Relaxed structures: Fm-3m Au(100) on I4/mmm PbF4(001)

2 cells of Au(100) on 1 of PbF4(001), with [010] along [100]; the film is strained by +4.1% and +4.1% in the plane and −7.5% along its normal. The learned potential PET-MAD placed the film on the substrate, for up to three pairs of terminations. DFT then relaxed up to 6 Å on each side of the interface, with the rest of the substrate held and the rest of the film rigid, and the same atoms of each slab alone.

The interface (Au12F20Pb5), relaxed in r2SCAN+rVV10:
37
Lattice="4.2807 0 0 0 4.2807 0 0 0 44.8" pbc="T T F"
F 4.27 0.003 7.112
F 4.274 2.141 9.027
F 2.136 4.276 9.026
Pb 4.277 0.001 9.068
F 0.001 0.005 11.038
F 2.142 2.143 11.089
F 2.14 0 13.062
F 0 2.14 13.062
Pb 2.14 2.14 13.062
F 0 0 14.927
F 2.14 2.14 15.044
Pb 0 0 16.908
F 2.14 0 16.908
F 0 2.14 16.908
F 2.14 2.14 18.772
F 0 0 18.889
F 2.14 0 20.753
F 0 2.14 20.753
Pb 2.14 2.14 20.753
F 4.194 0.093 22.624
F 2.234 2.053 22.826
Pb 3.501 0.79 24.412
F 1.389 0.671 24.969
F 3.622 2.903 24.967
F 3.492 0.802 26.637
Au 0.042 2.339 28.141
Au 1.956 4.255 28.142
Au 4.206 0.09 30.028
Au 2.13 2.167 30.018
Au 2.101 0.061 31.916
Au 4.237 2.196 31.916
Au 4.236 0.061 33.832
Au 2.096 2.201 33.832
Au 2.095 0.058 35.76
Au 4.236 2.199 35.76
Au 4.237 0.059 37.641
Au 2.097 2.199 37.641

The strained slab of Fm-3m Au(100) alone (Au12), relaxed in r2SCAN+rVV10:
12
Lattice="4.2807 0 0 0 4.2807 0 0 0 23.04" pbc="T T F"
Au 2.079 0.077 6.805
Au 4.22 2.218 6.805
Au 4.22 0.077 8.679
Au 2.079 2.218 8.679
Au 2.079 0.077 10.558
Au 4.219 2.218 10.558
Au 4.219 0.077 12.48
Au 2.079 2.218 12.48
Au 2.078 0.075 14.408
Au 4.218 2.216 14.408
Au 4.22 0.076 16.29
Au 2.08 2.216 16.29
